Relaxed surfaces of Ga7Fe13Ge3Mn5 (Pmm2)

Miller indices refer to the conventional cell with roughly a = 3.7 Å, b = 3.7 Å, c = 26.1 Å. A slab's termination, or an adsorbate's site, needn't be the most stable one. Unless it was free, the lattice is the bulk crystal's, which may come from another functional.

A (001) slab (13 Fe, 7 Ga, 3 Ge and 5 Mn atoms, net moment 43.9 μB), relaxed in RPBE with the first 20 atoms held:
28
Lattice="3.7297 0 0 0 3.7099 0 0 0 38.7947" pbc="T T F"
Fe 1.865 0 10.821
Ge 0 1.855 10.842
Fe 0 0 12.632
Fe 1.865 1.855 12.67
Ga 0 1.855 14.444
Fe 1.865 0 14.464
Ga 0 0 16.422
Mn 1.865 1.855 16.417
Mn 1.865 0 18.404
Ga 0 1.855 18.406
Ga 0 0 20.393
Mn 1.865 1.855 20.39
Fe 1.865 0 22.335
Ga 0 1.855 22.38
Fe 1.865 1.855 24.145
Fe 0 0 24.181
Fe 1.865 0 25.999
Ga 0 1.855 25.983
Fe 0 0 27.801
Fe 1.865 1.855 27.809
Mn 1.865 0 7.186
Ge 0 1.855 7.191
Fe 0 0 9.044
Fe 1.865 1.855 9.041
Ge 0 1.855 29.61
Mn 1.865 0 29.688
Fe 1.865 1.855 31.521
Ga 0 0 31.918

A (001) slab with N added as an adsorbate (26 Fe, 14 Ga, 6 Ge, 10 Mn and 1 N atoms, net moment 86.9 μB), relaxed in RPBE with the first 48 atoms held:
57
Lattice="3.7297 3.7099 0 -3.7297 3.7099 0 0 0 38.7947" pbc="T T F"
Ge 0 1.855 5.941
Mn -1.865 3.71 5.936
Mn 1.865 3.71 5.936
Ge 0 5.565 5.941
Fe 0 0 7.794
Fe -1.865 1.855 7.791
Fe 1.865 1.855 7.791
Fe 0 3.71 7.794
Ge 0 1.855 9.592
Fe -1.865 3.71 9.571
Fe 1.865 3.71 9.571
Ge 0 5.565 9.592
Fe 0 0 11.382
Fe -1.865 1.855 11.42
Fe 1.865 1.855 11.42
Fe 0 3.71 11.382
Ga 0 1.855 13.194
Fe -1.865 3.71 13.214
Fe 1.865 3.71 13.214
Ga 0 5.565 13.194
Ga 0 0 15.172
Mn -1.865 1.855 15.167
Mn 1.865 1.855 15.167
Ga 0 3.71 15.172
Ga 0 1.855 17.156
Mn -1.865 3.71 17.154
Mn 1.865 3.71 17.154
Ga 0 5.565 17.156
Ga 0 0 19.143
Mn -1.865 1.855 19.14
Mn 1.865 1.855 19.14
Ga 0 3.71 19.143
Ga 0 1.855 21.13
Fe -1.865 3.71 21.085
Fe 1.865 3.71 21.085
Ga 0 5.565 21.13
Fe 0 0 22.931
Fe -1.865 1.855 22.895
Fe 1.865 1.855 22.895
Fe 0 3.71 22.931
Ga 0 1.855 24.733
Fe -1.865 3.71 24.749
Fe 1.865 3.71 24.749
Ga 0 5.565 24.733
Fe 0 0 26.551
Fe -1.865 1.855 26.559
Fe 1.865 1.855 26.559
Fe 0 3.71 26.551
Ge 0 1.855 28.338
Ge 0 5.565 28.338
Mn 1.865 3.71 28.417
Mn -1.865 3.71 28.458
Fe 1.865 1.897 30.199
Fe 1.865 5.522 30.199
N -1.865 3.71 30.574
Ga 0.173 3.71 30.86
Ga 3.556 3.71 30.86

A (001) slab with O added as an adsorbate (26 Fe, 14 Ga, 6 Ge, 10 Mn and 1 O atoms, net moment 87.7 μB), relaxed in RPBE with the first 48 atoms held:
57
Lattice="3.7297 3.7099 0 -3.7297 3.7099 0 0 0 38.7947" pbc="T T F"
Ge 0 1.855 5.941
Mn -1.865 3.71 5.936
Mn 1.865 3.71 5.936
Ge 0 5.565 5.941
Fe 0 0 7.794
Fe -1.865 1.855 7.791
Fe 1.865 1.855 7.791
Fe 0 3.71 7.794
Ge 0 1.855 9.592
Fe -1.865 3.71 9.571
Fe 1.865 3.71 9.571
Ge 0 5.565 9.592
Fe 0 0 11.382
Fe -1.865 1.855 11.42
Fe 1.865 1.855 11.42
Fe 0 3.71 11.382
Ga 0 1.855 13.194
Fe -1.865 3.71 13.214
Fe 1.865 3.71 13.214
Ga 0 5.565 13.194
Ga 0 0 15.172
Mn -1.865 1.855 15.167
Mn 1.865 1.855 15.167
Ga 0 3.71 15.172
Ga 0 1.855 17.156
Mn -1.865 3.71 17.154
Mn 1.865 3.71 17.154
Ga 0 5.565 17.156
Ga 0 0 19.143
Mn -1.865 1.855 19.14
Mn 1.865 1.855 19.14
Ga 0 3.71 19.143
Ga 0 1.855 21.13
Fe -1.865 3.71 21.085
Fe 1.865 3.71 21.085
Ga 0 5.565 21.13
Fe 0 0 22.931
Fe -1.865 1.855 22.895
Fe 1.865 1.855 22.895
Fe 0 3.71 22.931
Ga 0 1.855 24.733
Fe -1.865 3.71 24.749
Fe 1.865 3.71 24.749
Ga 0 5.565 24.733
Fe 0 0 26.551
Fe -1.865 1.855 26.559
Fe 1.865 1.855 26.559
Fe 0 3.71 26.551
Ge 0.003 1.855 28.265
Ge 0.038 5.565 28.339
Mn -1.87 3.748 28.54
Mn 1.86 3.672 28.54
Fe -1.458 1.855 30.267
Fe 1.302 1.855 30.47
Ga -0.062 3.974 30.76
Ga -0.062 7.156 30.76
O -0.817 5.565 31.614

A (001) slab (26 Fe, 14 Ga, 6 Ge and 10 Mn atoms, net moment 87.5 μB), relaxed in RPBE with the first 48 atoms held:
56
Lattice="3.7297 3.7099 0 -3.7297 3.7099 0 0 0 38.7947" pbc="T T F"
Ge 0 1.855 5.941
Mn -1.865 3.71 5.936
Mn 1.865 3.71 5.936
Ge 0 5.565 5.941
Fe 0 0 7.794
Fe -1.865 1.855 7.791
Fe 1.865 1.855 7.791
Fe 0 3.71 7.794
Ge 0 1.855 9.592
Fe -1.865 3.71 9.571
Fe 1.865 3.71 9.571
Ge 0 5.565 9.592
Fe 0 0 11.382
Fe -1.865 1.855 11.42
Fe 1.865 1.855 11.42
Fe 0 3.71 11.382
Ga 0 1.855 13.194
Fe -1.865 3.71 13.214
Fe 1.865 3.71 13.214
Ga 0 5.565 13.194
Ga 0 0 15.172
Mn -1.865 1.855 15.167
Mn 1.865 1.855 15.167
Ga 0 3.71 15.172
Ga 0 1.855 17.156
Mn -1.865 3.71 17.154
Mn 1.865 3.71 17.154
Ga 0 5.565 17.156
Ga 0 0 19.143
Mn -1.865 1.855 19.14
Mn 1.865 1.855 19.14
Ga 0 3.71 19.143
Ga 0 1.855 21.13
Fe -1.865 3.71 21.085
Fe 1.865 3.71 21.085
Ga 0 5.565 21.13
Fe 0 0 22.931
Fe -1.865 1.855 22.895
Fe 1.865 1.855 22.895
Fe 0 3.71 22.931
Ga 0 1.855 24.733
Fe -1.865 3.71 24.749
Fe 1.865 3.71 24.749
Ga 0 5.565 24.733
Fe 0 0 26.551
Fe -1.865 1.855 26.559
Fe 1.865 1.855 26.559
Fe 0 3.71 26.551
Ge 0.002 1.855 28.357
Mn -1.863 3.709 28.439
Mn 1.867 3.71 28.439
Ge 0.001 5.565 28.356
Fe -1.865 1.855 30.27
Fe -1.856 5.565 30.269
Ga -3.725 3.713 30.664
Ga 0.004 3.706 30.664
